Relaxed structures from a DFT study of these cases:
- an O vacancy with added N near the interface of amorphous SiO2 on amorphous InGaZnO4 (model 2)
- an O vacancy near the interface of amorphous SiO2 on amorphous InGaZnO4 (model 2)

They can include metastable forms and reference structures, such as a clean host or a free molecule. Learned potentials proposed many of the starting structures, and made any amorphous part.

A periodic cell (Ga20In20NO149Si35Zn20, charge -1), relaxed in r2SCAN:
245
Lattice="11 0 0 0 11 0 0 0 26.7144" pbc="T T T"
O 6.966 1.386 0.146
In 8.377 5.67 0.06
In -0.001 9.002 0.092
O 3.529 9.023 0.123
Zn 9.007 1.131 0.233
O 7.226 3.878 0.548
Zn 10.731 3.476 0.615
O 6.751 6.837 0.777
Zn 5.878 0.086 0.933
O 6.789 9.409 0.91
O 9.736 10.53 1.002
Ga 2.554 10.487 1.108
Zn 2.67 7.526 1.213
O 9.767 7.825 1.363
Zn 2.355 2.529 1.718
O 3.971 6.221 1.694
O 4.234 0.011 1.796
O 9.53 2.382 1.789
O 1.467 9.137 1.815
O 1.016 4.051 2.014
O 9.079 5.302 2.082
O 1.631 0.822 2.162
In 8.49 9.224 2.284
Zn 10.563 0.716 2.446
Zn 10.721 6.52 2.352
In 7.896 3.414 2.599
In 5.727 6.652 2.605
O 1.499 6.807 2.95
O 3.521 3.302 2.976
In 2.85 5.228 3.195
O 6.603 2 3.396
O 7.472 7.632 3.471
Ga 4.571 10.251 3.477
O 6.758 5.057 3.649
Ga 1.637 8.565 3.642
O 8.937 10.822 3.552
O 3.543 8.742 3.719
In 0.069 3.604 3.806
Ga 8.498 5.974 3.824
O 6.372 10.181 3.764
Zn 4.815 2.389 4.033
Zn 1.921 0.814 4.255
O 0.169 1.63 4.25
Ga 7.363 0.661 4.449
O 9.15 4.055 4.405
O 4.44 6.25 4.425
O 10.076 6.711 4.425
O 3.86 0.618 4.495
O 0.923 10 4.613
O 1.545 4.637 5.083
Zn 6.886 8.675 5.128
Zn 10.086 0.096 5.157
Ga 5.737 5.14 5.336
Ga 3.724 7.716 5.463
O 4.568 3.646 5.603
O 1.796 7.772 5.551
O 8.634 1.348 5.668
O 5.031 9.02 5.973
Ga 2.767 3.624 6.144
In 0.244 6.335 6.132
O 6.642 6.736 6.131
O 8.312 9.576 6.093
O 6.172 0.97 6.244
O 2.372 1.805 6.295
In 9.039 3.254 6.424
O 7.045 4.231 6.412
In 4.295 0.087 6.525
Ga 1.093 9.483 6.462
O 10.994 10.98 6.925
O 3.975 6.684 7.042
O 9.552 5.312 7.125
Zn 7.853 0.406 7.305
Zn 6.145 2.7 7.275
Ga 7.738 5.804 7.325
O 2.69 9.89 7.271
Ga 0.891 1.493 7.42
O 10.897 3.036 7.424
O 10.863 8.326 7.43
Zn 5.57 7.755 7.502
Ga 9.046 8.854 7.58
O 2.804 4.134 7.901
O 8.031 2.296 8.138
O 1.061 6.112 8.194
O 8.202 7.413 8.345
Ga 2.964 5.974 8.376
O 4.414 0.646 8.597
Zn 0.006 4.515 8.701
O 8.359 10.141 8.779
Zn 3.333 2.521 8.866
O 5.396 3.095 9.007
O 1.661 1.452 9.096
O 7.181 5.27 9.068
O 5.41 8.755 9.056
Ga 0.648 7.843 9.225
In 3.54 9.739 9.188
O 2.56 7.774 9.557
Ga 8.58 2.731 9.82
O 4.16 5.787 9.822
Ga 8.698 6.209 9.824
Ga 5.646 4.677 9.928
O 0.479 9.615 9.987
Zn 9.801 10.607 10.03
O 9.95 1.541 10.134
O 9.472 4.416 10.164
O 10.31 7.108 10.237
In 7.004 8.994 10.321
In 5.269 1.392 10.443
Ga 0.672 2.039 10.507
O 3.669 2.678 10.844
O 1.019 3.864 10.807
O 7.35 2.191 11.114
Ga 3.686 7.12 11.147
O 3.481 10.608 11.078
O 7.865 7.166 11.184
O 6.072 10.672 11.3
O 8.693 9.784 11.524
Ga 2.713 3.951 11.655
O 5.936 4.779 11.746
In 1.537 10.168 11.694
Zn 10.55 4.699 11.94
O 5.278 7.917 11.889
O 0.875 1.155 12.085
O 2.984 5.712 12.243
In 9.64 7.994 12.258
O 2.66 8.299 12.287
In 7.58 0.417 12.481
Zn 6.976 3.447 12.683
O 10.765 6.345 12.849
In 6.696 6.456 12.786
In 4.329 9.665 12.83
Zn 1.476 7.018 13.162
O 0.207 9.205 13.189
O 2.55 3.447 13.417
O 6.171 1.918 13.474
O 8.114 4.803 13.546
O 10.341 3.516 13.638
O 2.368 10.572 13.771
O 8.922 0.784 13.894
In 0.93 2.121 13.9
O 8.17 7.632 13.865
O 5.636 10.551 14.159
In 3.476 5.063 14.287
O 5.293 6.214 14.377
Si 1.045 9.919 14.413
Si 9.195 4.176 14.624
Si 5.608 1.07 14.745
O 0.099 0.109 15.019
O 2.179 6.508 15.043
Si 9.456 0.052 15.201
O 4.127 1.576 15.161
Si 8.168 8.128 15.413
O 4.005 8.316 15.387
O 8.878 9.57 15.396
O 8.296 3.119 15.467
Si 5.239 7.271 15.643
O 1.344 8.882 15.585
O 1.617 2.453 15.747
O 9.895 5.081 15.792
O 6.59 8.096 15.842
Si 2.514 7.837 15.939
O 6.564 1.256 16.052
Si 3.15 2.409 16.132
O 3.81 3.987 16.165
O 9.134 0.879 16.545
Si 7.94 1.971 16.545
O 8.941 7.296 16.544
O 4.794 6.312 16.852
Si 9.514 5.91 17.158
Si 4.546 4.825 17.44
O 2.543 7.778 17.512
O 3.228 1.848 17.626
O 5.968 4.14 17.635
O 7.879 2.554 18.047
O 8.348 5.159 17.994
O 10.718 6.22 18.191
O 0.86 0.617 18.374
Si 7.333 4.012 18.5
O 3.609 4.745 18.703
Si 2.099 1.65 18.762
Si 2.898 7.843 19.101
O 1.401 3.019 19.215
O 9.991 9.659 19.275
O 4.242 7.066 19.517
O 3.115 9.406 19.476
Si 10.969 10.941 19.558
Si 0.244 6.352 19.771
N 1.877 6.769 19.905
O 2.989 1.003 19.951
O 7.047 4.102 20.07
Si 3.506 5.646 20.134
O 10.024 1.03 20.328
O 0.064 4.876 20.473
O 10.208 7.396 20.539
Si 2.667 10.531 20.53
Si 1.273 3.797 20.638
O 1.069 10.419 20.642
Si 9.535 8.85 20.657
O 2.628 4.539 21.04
O 4.893 5.356 21.04
O 7.924 8.814 21.003
Si 6.228 4.596 21.395
O 1.015 2.635 21.749
O 7.844 0.367 21.785
Si 9.464 0.488 21.76
O 9.961 9.907 21.873
O 3.3 10.437 21.987
O 5.864 3.254 22.25
Si 7.357 9.842 22.166
O 7.229 5.524 22.266
O 5.756 9.735 22.253
O 10.017 1.435 22.944
Si 4.544 10.519 22.982
Si 0.456 2.163 23.164
O 5.043 1.009 23.346
O 9.534 4.874 23.404
O 8.871 7.306 23.418
Si 8.202 5.817 23.51
Si 5.337 2.572 23.583
O 7.903 9.645 23.696
O 1.361 1.135 24.055
O 3.939 3.211 24.175
O 0.466 3.423 24.167
O 0.885 5.956 24.283
Si 8.912 8.586 24.402
O 4.025 9.849 24.356
Si 10.736 4.817 24.458
O 6.462 2.793 24.754
O 3.174 7.322 24.793
O 7.496 5.592 24.925
O 10.342 9.105 24.869
Si 2.025 6.322 25.373
Si 4.02 8.595 25.36
O 5.582 8.178 25.488
Si 1.189 1.22 25.669
Si 3.454 3.457 25.689
O 8.184 8.126 25.814
O 2.759 4.907 25.859
O 10.209 4.824 26.023
O 10.773 1.798 26.203
O 2.36 2.322 26.266
O 1.522 10.767 26.289
Si 6.351 2.851 26.368
O 1.296 7.075 26.609
Si 6.758 8.167 26.561
O 4.745 3.128 26.666

A periodic cell (Ga20In20NO149Si35Zn20, net moment 1 μB), relaxed in r2SCAN:
245
Lattice="11 0 0 0 11 0 0 0 26.7144" pbc="T T T"
In 8.41 5.784 0.097
In 0.002 9.024 0.072
Zn 9.04 1.152 0.238
O 7 1.447 0.153
O 3.531 9.039 0.158
O 7.263 3.948 0.542
Zn 10.736 3.511 0.619
O 6.715 6.904 0.748
O 6.805 9.483 0.908
Zn 5.913 0.178 0.998
O 9.754 10.536 0.996
Ga 2.556 10.508 1.113
Zn 2.668 7.548 1.243
O 9.736 7.799 1.297
Zn 2.366 2.537 1.726
O 3.964 6.226 1.689
O 4.241 0.038 1.798
O 9.551 2.4 1.793
O 1.448 9.164 1.817
O 1.031 4.061 2.019
O 9.088 5.319 2.1
O 1.636 0.837 2.163
In 8.493 9.221 2.27
Zn 10.708 6.552 2.365
Zn 10.575 0.715 2.451
In 7.902 3.426 2.589
In 5.725 6.648 2.594
O 1.492 6.821 2.942
O 3.547 3.314 2.961
In 2.842 5.228 3.187
O 6.609 1.984 3.356
O 7.474 7.629 3.458
Ga 4.572 10.248 3.466
O 8.944 10.808 3.542
O 6.757 5.054 3.641
Ga 1.635 8.576 3.642
O 3.541 8.741 3.707
In 0.063 3.595 3.793
Ga 8.495 5.973 3.841
O 6.373 10.175 3.757
Zn 4.824 2.38 4.018
Zn 1.925 0.818 4.269
O 0.167 1.625 4.252
Ga 7.366 0.656 4.433
O 9.15 4.058 4.405
O 4.441 6.242 4.416
O 10.069 6.728 4.431
O 3.867 0.612 4.492
O 0.923 10.001 4.619
O 1.546 4.627 5.074
Zn 6.89 8.668 5.116
Zn 10.091 0.081 5.152
Ga 5.734 5.126 5.328
Ga 3.724 7.701 5.455
O 1.798 7.764 5.544
O 4.571 3.628 5.593
O 8.637 1.333 5.65
O 5.036 8.998 5.965
Ga 2.768 3.602 6.128
In 0.252 6.319 6.12
O 6.654 6.717 6.119
O 8.314 9.559 6.098
O 6.181 0.95 6.228
O 2.366 1.784 6.278
In 9.04 3.234 6.414
O 7.046 4.209 6.402
In 4.308 0.059 6.51
Ga 1.093 9.466 6.463
O 10.986 10.955 6.932
O 3.982 6.658 7.029
O 9.557 5.293 7.122
Zn 7.864 0.375 7.288
Zn 6.154 2.672 7.259
Ga 7.739 5.779 7.316
O 2.695 9.869 7.26
Ga 0.893 1.468 7.41
O 10.894 3.005 7.416
O 10.873 8.304 7.44
Zn 5.576 7.73 7.488
Ga 9.054 8.825 7.575
O 2.807 4.097 7.89
O 8.045 2.257 8.129
O 1.071 6.08 8.177
O 8.207 7.386 8.349
Ga 2.973 5.934 8.356
O 4.428 0.599 8.583
Zn 0.007 4.489 8.67
O 8.374 10.111 8.784
Zn 3.343 2.485 8.855
O 5.403 3.046 8.992
O 1.671 1.412 9.083
O 7.189 5.23 9.06
O 5.422 8.716 9.053
Ga 0.664 7.798 9.22
In 3.545 9.695 9.168
O 2.575 7.732 9.545
Ga 8.601 2.683 9.809
O 4.159 5.731 9.809
Ga 8.715 6.157 9.806
Ga 5.651 4.628 9.905
O 0.497 9.553 10.034
Zn 9.835 10.562 10.017
O 9.492 4.367 10.145
O 9.963 1.494 10.164
O 10.334 7.043 10.23
In 7.043 8.938 10.291
In 5.277 1.322 10.421
Ga 0.697 1.978 10.51
O 3.688 2.618 10.838
O 1.048 3.797 10.824
O 7.353 2.134 11.095
Ga 3.7 7.066 11.125
O 3.499 10.572 11.055
O 7.887 7.112 11.167
O 6.101 10.606 11.311
O 8.738 9.726 11.521
Ga 2.747 3.9 11.649
O 5.905 4.723 11.735
In 1.574 10.098 11.732
Zn 10.584 4.662 11.901
O 5.304 7.844 11.865
O 0.915 1.083 12.088
O 2.986 5.669 12.234
In 9.673 7.933 12.233
O 2.71 8.25 12.277
In 7.639 0.384 12.439
Zn 6.916 3.371 12.659
O 10.787 6.285 12.847
In 6.702 6.394 12.752
In 4.404 9.624 12.755
Zn 1.474 7.026 13.17
O 0.313 9.046 13.301
O 2.611 3.394 13.421
O 6.181 1.82 13.481
O 8.091 4.718 13.495
O 10.35 3.447 13.593
O 9.011 0.725 13.836
O 8.184 7.565 13.816
O 2.45 10.486 13.788
In 0.964 2.085 13.876
O 5.609 10.459 14.191
In 3.481 5.056 14.254
O 5.316 6.166 14.397
Si 9.173 4.075 14.548
Si 1.151 9.843 14.478
Si 5.614 0.976 14.755
O 0.181 0.053 15.003
O 2.194 6.487 15.085
Si 9.538 10.986 15.138
O 4.162 1.524 15.244
Si 8.195 8.098 15.342
O 8.964 9.502 15.322
O 8.283 3.013 15.396
O 4.074 8.213 15.532
O 1.637 2.451 15.727
O 9.835 4.989 15.735
Si 5.334 7.199 15.68
O 1.476 8.906 15.749
O 6.634 8.108 15.797
O 6.605 1.131 16.045
Si 2.578 7.768 16.022
Si 3.16 2.4 16.141
O 3.861 3.978 16.159
O 9.201 0.797 16.487
Si 7.986 1.856 16.479
O 8.928 7.244 16.485
O 5.113 6.197 16.936
Si 9.357 5.806 17.052
Si 4.625 4.742 17.433
O 2.706 7.558 17.608
O 3.159 1.954 17.681
O 8.127 5.086 17.821
O 5.854 3.849 17.904
O 7.968 2.441 17.985
O 10.482 6.046 18.188
O 0.756 0.764 18.414
Si 7.362 3.837 18.502
O 3.6 4.889 18.646
Si 2.006 1.776 18.795
Si 2.68 7.97 19.177
O 1.381 3.192 19.264
O 9.848 9.762 19.277
N 1.08 7.602 19.533
O 3.135 9.494 19.476
Si 10.881 0.006 19.569
Si 10.812 6.504 19.713
O 2.875 1.111 19.993
O 7.383 3.893 20.113
O 3.676 7.07 20.068
Si 3.788 5.468 20.159
O 9.988 1.108 20.379
O 9.68 7.394 20.489
Si 2.603 10.615 20.53
O 0.109 5.135 20.555
Si 9.297 8.968 20.628
O 1.008 10.425 20.595
Si 1.255 3.987 20.672
O 5.251 5.213 20.719
O 2.647 4.747 21.035
O 7.707 9.04 20.992
Si 6.5 4.443 21.364
Si 9.43 0.568 21.811
O 1.007 2.853 21.799
O 7.806 0.531 21.897
O 9.852 9.954 21.854
O 3.207 10.52 21.998
O 5.891 3.231 22.243
Si 7.254 10.016 22.238
O 7.34 5.468 22.257
O 5.662 9.89 22.329
O 10.064 1.498 22.965
Si 4.416 10.621 23.041
Si 0.482 2.259 23.197
O 4.902 1.109 23.423
O 9.62 4.985 23.411
O 8.809 7.402 23.374
Si 8.258 5.875 23.526
Si 5.333 2.642 23.622
O 7.855 9.739 23.728
O 1.411 1.218 24.042
O 3.977 3.38 24.186
O 0.48 3.481 24.238
O 0.944 6.007 24.285
Si 8.878 8.662 24.393
O 3.896 9.915 24.386
Si 10.781 4.894 24.506
O 6.489 2.839 24.754
O 3.22 7.351 24.808
O 10.321 9.157 24.846
O 7.557 5.633 24.932
Si 2.061 6.375 25.398
Si 4.007 8.657 25.383
O 5.59 8.319 25.457
Si 1.23 1.265 25.668
Si 3.483 3.529 25.719
O 8.168 8.179 25.801
O 2.763 4.961 25.917
O 10.239 4.908 26.056
O 10.809 1.829 26.206
O 2.405 2.362 26.259
O 1.553 10.804 26.271
Si 6.391 2.911 26.376
O 1.307 7.145 26.602
Si 6.744 8.25 26.555
O 4.783 3.183 26.669

A periodic cell (Ga20In20NO149Si35Zn20, charge +3), relaxed in r2SCAN:
245
Lattice="11 0 0 0 11 0 0 0 26.7144" pbc="T T T"
In 8.353 5.722 0.042
O 6.957 1.44 0.111
In 10.994 9.06 0.096
Zn 8.99 1.192 0.226
O 3.51 9.058 0.152
O 7.222 3.927 0.527
Zn 10.712 3.542 0.614
O 6.728 6.893 0.757
Zn 5.863 0.15 0.907
O 6.778 9.47 0.914
Ga 2.559 10.521 1.139
O 9.723 10.602 1.069
Zn 2.642 7.571 1.232
O 9.745 7.901 1.366
Zn 2.334 2.557 1.715
O 3.941 6.253 1.681
O 4.238 0.056 1.811
O 9.525 2.424 1.796
O 1.447 9.188 1.84
O 1.013 4.075 2.014
O 9.082 5.353 2.063
O 1.629 0.853 2.224
In 8.433 9.246 2.312
Zn 10.696 6.584 2.35
Zn 10.538 0.761 2.486
In 7.876 3.449 2.581
In 5.713 6.659 2.583
O 1.489 6.855 2.92
O 3.501 3.317 2.98
In 2.827 5.252 3.177
O 6.604 2.025 3.406
O 7.459 7.645 3.469
Ga 4.593 10.264 3.473
O 6.753 5.076 3.631
O 8.981 10.862 3.567
Ga 1.625 8.603 3.661
O 3.536 8.774 3.724
In 0.056 3.631 3.799
Ga 8.493 5.993 3.821
O 6.406 10.197 3.77
Zn 4.802 2.399 4.014
O 0.125 1.634 4.232
Zn 1.922 0.871 4.33
O 9.136 4.068 4.392
O 4.436 6.254 4.406
O 10.078 6.726 4.412
O 3.881 0.619 4.518
Ga 7.331 0.701 4.484
O 0.886 10.032 4.643
O 1.539 4.671 5.058
Zn 6.911 8.662 5.143
Zn 10.059 0.006 5.199
Ga 5.736 5.152 5.321
Ga 3.727 7.716 5.446
O 1.795 7.794 5.537
O 4.577 3.641 5.604
O 8.669 1.319 5.694
O 5.057 9.01 5.963
Ga 2.764 3.651 6.106
In 0.239 6.349 6.131
O 6.645 6.745 6.129
O 8.399 9.555 6.051
O 6.223 0.968 6.232
O 2.284 1.846 6.187
In 9.034 3.287 6.41
O 7.045 4.24 6.399
In 4.364 0.03 6.52
Ga 1.107 9.48 6.482
O 10.99 10.994 6.929
O 3.974 6.678 7.021
O 9.544 5.337 7.115
Zn 6.128 2.722 7.246
Ga 7.733 5.815 7.33
O 2.706 9.911 7.258
Zn 7.883 0.423 7.351
Ga 0.876 1.53 7.396
O 10.862 3.05 7.433
Zn 5.557 7.741 7.512
O 10.884 8.334 7.45
Ga 9.06 8.84 7.586
O 2.805 4.113 7.877
O 7.993 2.313 8.128
O 1.072 6.103 8.18
Ga 2.97 5.963 8.359
O 8.194 7.42 8.369
O 4.433 0.656 8.569
Zn 0.022 4.519 8.713
Zn 3.375 2.524 8.85
O 8.377 10.141 8.767
O 1.697 1.482 9.048
O 5.384 3.092 8.988
O 5.417 8.783 9.04
O 7.188 5.255 9.07
Ga 0.671 7.832 9.238
In 3.528 9.737 9.18
O 2.582 7.764 9.54
Ga 8.595 2.718 9.817
O 4.162 5.763 9.806
Ga 8.713 6.185 9.831
Ga 5.657 4.674 9.938
O 0.522 9.605 10.015
Zn 9.833 10.58 10.026
O 9.971 1.522 10.091
O 9.484 4.396 10.16
O 10.329 7.089 10.237
In 7.018 8.938 10.322
In 5.27 1.331 10.455
Ga 0.693 2.016 10.481
O 3.704 2.683 10.818
O 1.038 3.842 10.785
O 7.344 2.158 11.086
Ga 3.716 7.108 11.121
O 3.509 10.647 11.05
O 7.892 7.129 11.201
O 6.1 10.623 11.324
O 8.732 9.753 11.512
Ga 2.727 3.956 11.63
In 1.577 10.15 11.73
O 5.912 4.757 11.764
Zn 10.569 4.668 11.924
O 5.325 7.88 11.857
O 0.899 1.133 12.061
O 2.984 5.719 12.224
In 9.659 7.972 12.268
O 2.732 8.31 12.263
In 7.636 0.402 12.458
Zn 6.941 3.402 12.677
O 10.81 6.321 12.815
In 6.712 6.423 12.802
In 4.418 9.673 12.754
Zn 1.488 7.08 13.144
O 0.311 9.083 13.287
O 2.595 3.434 13.392
O 6.2 1.842 13.468
O 8.098 4.754 13.533
O 10.347 3.484 13.605
O 2.429 10.543 13.775
O 8.986 0.754 13.867
In 0.952 2.11 13.868
O 8.203 7.583 13.873
In 3.484 5.087 14.237
O 5.637 10.483 14.195
O 5.297 6.231 14.431
Si 1.13 9.899 14.466
Si 9.187 4.115 14.588
Si 5.634 1.007 14.752
O 0.163 0.102 15
O 2.208 6.543 15.054
Si 9.519 0.021 15.171
O 4.164 1.554 15.179
Si 8.226 8.11 15.407
O 8.971 9.528 15.365
O 8.302 3.065 15.45
O 4.069 8.29 15.61
O 1.643 2.487 15.71
Si 5.32 7.254 15.723
O 1.46 8.961 15.736
O 9.888 5.026 15.762
O 6.663 8.092 15.877
Si 2.555 7.821 15.991
O 6.595 1.194 16.058
Si 3.172 2.41 16.098
O 3.866 3.994 16.136
O 9.186 0.829 16.523
Si 7.98 1.901 16.521
O 9.003 7.277 16.547
O 4.992 6.272 16.978
Si 9.468 5.841 17.102
Si 4.621 4.763 17.401
O 3.19 1.903 17.622
O 2.53 7.589 17.606
O 5.918 3.962 17.819
O 8.271 5.124 17.927
O 7.956 2.485 18.032
O 10.659 6.082 18.21
O 0.791 0.63 18.327
Si 7.384 3.908 18.514
O 3.586 4.812 18.631
Si 2.024 1.661 18.702
Si 2.56 8.045 19.117
O 1.34 3.041 19.199
O 9.894 9.659 19.243
O 3.26 9.413 19.505
Si 10.911 10.921 19.509
Si 10.943 6.328 19.789
O 2.898 1.03 19.921
O 7.247 4.009 20.116
N 1.361 7.36 20.127
Si 3.654 5.25 20.175
O 3.007 6.815 20.163
O 10.052 1.027 20.341
O 9.886 7.358 20.463
O 1.065 10.275 20.478
Si 2.644 10.569 20.529
O 0.144 4.93 20.565
Si 9.364 8.897 20.623
Si 1.229 3.715 20.658
O 5.127 5.428 20.729
O 7.774 8.901 20.994
O 2.664 4.385 21.059
Si 6.396 4.598 21.363
O 7.817 0.432 21.768
Si 9.439 0.498 21.761
O 0.973 2.591 21.763
O 9.908 9.899 21.827
O 3.21 10.499 22.003
O 5.759 3.401 22.237
O 7.28 5.612 22.224
Si 7.265 9.938 22.181
O 5.667 9.842 22.269
O 9.994 1.417 22.962
Si 4.458 10.617 23.012
Si 0.417 2.158 23.209
O 4.946 1.125 23.302
O 9.556 4.973 23.372
O 8.877 7.414 23.404
Si 8.232 5.918 23.503
Si 5.272 2.674 23.585
O 7.846 9.725 23.69
O 1.349 1.161 24.09
O 0.432 3.461 24.145
O 3.887 3.321 24.183
O 0.898 5.994 24.276
Si 8.876 8.689 24.405
O 3.961 9.946 24.389
Si 10.735 4.871 24.453
O 6.425 2.867 24.724
O 3.163 7.386 24.8
O 7.496 5.663 24.89
O 10.287 9.255 24.891
Si 2.013 6.387 25.385
Si 3.994 8.665 25.372
O 5.565 8.28 25.477
Si 1.177 1.265 25.704
Si 3.428 3.531 25.716
O 8.162 8.188 25.804
O 2.728 4.974 25.903
O 10.191 4.876 26.008
O 10.755 1.848 26.212
O 2.342 2.377 26.288
Si 6.336 2.908 26.345
O 1.502 10.819 26.342
O 1.266 7.158 26.602
Si 6.736 8.234 26.555
O 4.734 3.182 26.661

A periodic cell (Ga20In20NO149Si35Zn20, charge +1, net moment 2 μB), relaxed in r2SCAN:
245
Lattice="11 0 0 0 11 0 0 0 26.7144" pbc="T T T"
In 8.374 5.747 0.069
In 10.986 9.04 0.089
Zn 9.008 1.177 0.238
O 6.971 1.442 0.165
O 3.516 9.056 0.165
Zn 10.728 3.523 0.614
O 7.234 3.937 0.55
O 6.711 6.891 0.749
Zn 5.873 0.141 0.937
O 6.793 9.466 0.913
O 9.713 10.57 1.044
Ga 2.545 10.519 1.124
Zn 2.652 7.562 1.239
O 9.737 7.85 1.341
Zn 2.361 2.557 1.709
O 3.95 6.24 1.688
O 4.232 0.051 1.806
O 9.541 2.416 1.796
O 1.43 9.187 1.831
O 1.021 4.076 2.014
O 9.075 5.335 2.087
O 1.635 0.857 2.191
Zn 10.703 6.557 2.349
In 8.462 9.231 2.296
Zn 10.584 0.756 2.448
In 7.895 3.438 2.591
In 5.716 6.65 2.586
O 1.483 6.839 2.94
O 3.507 3.317 2.993
In 2.829 5.247 3.182
O 6.613 2.018 3.41
O 7.462 7.641 3.464
Ga 4.577 10.259 3.467
O 6.754 5.069 3.64
Ga 1.609 8.591 3.646
O 8.968 10.853 3.566
O 3.518 8.773 3.724
In 0.065 3.616 3.794
Ga 8.492 5.986 3.831
O 6.388 10.186 3.755
Zn 4.814 2.402 4.019
Zn 1.931 0.863 4.292
O 0.15 1.64 4.26
O 9.146 4.055 4.404
O 4.434 6.256 4.412
O 10.066 6.728 4.427
O 3.881 0.62 4.508
Ga 7.329 0.674 4.474
O 0.867 10.019 4.63
O 1.538 4.654 5.075
Zn 6.893 8.661 5.131
Zn 10.095 0.058 5.157
Ga 5.732 5.143 5.323
Ga 3.715 7.718 5.447
O 1.783 7.79 5.54
O 4.577 3.64 5.612
O 8.669 1.3 5.683
O 5.041 9.012 5.96
Ga 2.765 3.634 6.123
In 0.24 6.33 6.128
O 6.638 6.727 6.125
O 8.345 9.556 6.075
O 6.219 0.957 6.224
O 2.338 1.818 6.24
In 9.048 3.266 6.417
O 7.053 4.22 6.39
In 4.332 0.051 6.515
Ga 1.09 9.469 6.472
O 10.98 10.988 6.913
O 3.963 6.68 7.021
O 9.547 5.315 7.118
Zn 7.869 0.386 7.336
Zn 6.138 2.707 7.25
Ga 7.734 5.795 7.319
O 2.688 9.899 7.256
Ga 0.891 1.504 7.401
O 10.882 3.031 7.432
O 10.868 8.327 7.446
Zn 5.559 7.735 7.498
Ga 9.043 8.828 7.582
O 2.8 4.115 7.888
O 8.019 2.282 8.118
O 1.063 6.096 8.178
Ga 2.964 5.96 8.359
O 8.188 7.398 8.352
O 4.431 0.628 8.566
Zn 0.034 4.497 8.718
O 8.366 10.119 8.78
Zn 3.349 2.509 8.851
O 5.394 3.069 8.987
O 5.412 8.757 9.037
O 1.68 1.437 9.065
O 7.185 5.232 9.056
Ga 0.655 7.818 9.231
In 3.529 9.719 9.172
O 2.567 7.751 9.539
Ga 8.593 2.696 9.813
O 4.162 5.759 9.8
Ga 8.706 6.165 9.814
Ga 5.648 4.651 9.917
O 0.493 9.58 10.023
Zn 9.812 10.565 10.042
O 9.963 1.503 10.117
O 9.482 4.376 10.151
O 10.318 7.064 10.225
In 7.006 8.926 10.321
In 5.268 1.335 10.433
Ga 0.69 1.991 10.494
O 3.688 2.654 10.822
O 1.036 3.821 10.787
O 3.487 10.61 11.047
O 7.342 2.14 11.087
Ga 3.697 7.085 11.127
O 7.875 7.108 11.177
O 6.081 10.618 11.306
O 8.71 9.729 11.524
Ga 2.729 3.929 11.639
O 5.904 4.736 11.741
In 1.562 10.121 11.729
O 5.309 7.871 11.848
Zn 10.574 4.669 11.915
O 0.902 1.11 12.075
O 2.981 5.692 12.228
In 9.655 7.941 12.249
O 2.711 8.276 12.268
In 7.602 0.38 12.464
Zn 6.93 3.387 12.663
O 10.791 6.303 12.836
In 6.689 6.405 12.776
In 4.389 9.648 12.758
Zn 1.47 7.057 13.178
O 0.305 9.067 13.284
O 2.587 3.416 13.402
O 6.166 1.844 13.472
O 8.087 4.738 13.508
O 10.344 3.471 13.597
O 8.995 0.74 13.83
O 8.17 7.574 13.829
O 2.438 10.505 13.778
In 0.948 2.099 13.877
O 5.628 10.481 14.169
In 3.456 5.072 14.262
O 5.276 6.214 14.398
Si 1.136 9.864 14.47
Si 9.175 4.104 14.566
Si 5.611 0.997 14.751
O 0.167 0.079 14.982
O 2.178 6.513 15.082
Si 9.524 10.998 15.133
O 4.148 1.521 15.225
O 8.957 9.512 15.313
O 8.292 3.034 15.409
Si 8.179 8.11 15.357
O 4.039 8.247 15.59
O 1.638 2.478 15.717
O 9.846 5.022 15.744
Si 5.302 7.232 15.698
O 1.442 8.927 15.738
O 6.613 8.129 15.802
O 6.598 1.161 16.038
Si 2.534 7.787 16.047
Si 3.16 2.405 16.132
O 3.877 3.977 16.143
O 9.19 0.803 16.484
Si 7.984 1.873 16.486
O 8.906 7.258 16.503
O 5.073 6.22 16.943
Si 9.391 5.838 17.077
Si 4.635 4.742 17.422
O 2.567 7.575 17.633
O 3.161 1.947 17.666
O 5.896 3.887 17.869
O 8.195 5.091 17.873
O 7.974 2.444 17.993
O 10.541 6.125 18.18
O 0.752 0.765 18.404
Si 7.386 3.849 18.511
O 3.606 4.837 18.636
Si 2.012 1.767 18.784
Si 2.611 7.963 19.208
O 1.375 3.178 19.253
O 9.887 9.743 19.26
O 3.06 9.493 19.461
Si 10.866 0.03 19.564
Si 10.81 6.496 19.749
N 1.147 7.533 19.948
O 2.887 1.105 19.979
O 3.646 7.035 20.019
O 7.37 3.887 20.122
Si 3.777 5.436 20.141
O 9.93 1.109 20.355
O 9.607 7.39 20.402
O 0.084 5.098 20.544
Si 2.578 10.622 20.536
Si 9.274 8.967 20.601
O 0.98 10.492 20.622
Si 1.245 3.962 20.663
O 5.238 5.216 20.717
O 2.631 4.731 21.023
O 7.683 9.053 20.967
Si 6.489 4.453 21.364
Si 9.402 0.565 21.798
O 1.003 2.83 21.793
O 9.822 9.949 21.835
O 7.78 0.532 21.91
O 3.191 10.514 21.998
O 7.332 5.493 22.24
Si 7.234 10.011 22.229
O 5.881 3.252 22.258
O 5.643 9.883 22.331
O 10.051 1.487 22.952
Si 4.4 10.622 23.037
Si 0.467 2.244 23.19
O 4.883 1.112 23.414
O 9.6 4.967 23.404
O 8.838 7.395 23.386
Si 8.25 5.877 23.512
Si 5.311 2.644 23.622
O 7.83 9.716 23.72
O 1.389 1.207 24.052
O 3.953 3.378 24.191
O 0.467 3.471 24.231
O 0.92 6.007 24.293
Si 8.867 8.663 24.394
O 3.887 9.924 24.394
Si 10.764 4.884 24.495
O 6.459 2.833 24.766
O 3.195 7.359 24.826
O 7.528 5.632 24.909
O 10.29 9.202 24.874
Si 2.034 6.38 25.405
Si 3.99 8.664 25.387
O 5.571 8.316 25.47
Si 1.2 1.267 25.672
Si 3.455 3.533 25.719
O 8.161 8.163 25.802
O 2.736 4.964 25.927
O 10.217 4.901 26.048
O 10.779 1.83 26.214
O 2.375 2.367 26.268
O 1.517 10.813 26.299
Si 6.355 2.904 26.383
O 1.279 7.152 26.613
Si 6.737 8.235 26.553
O 4.75 3.182 26.682
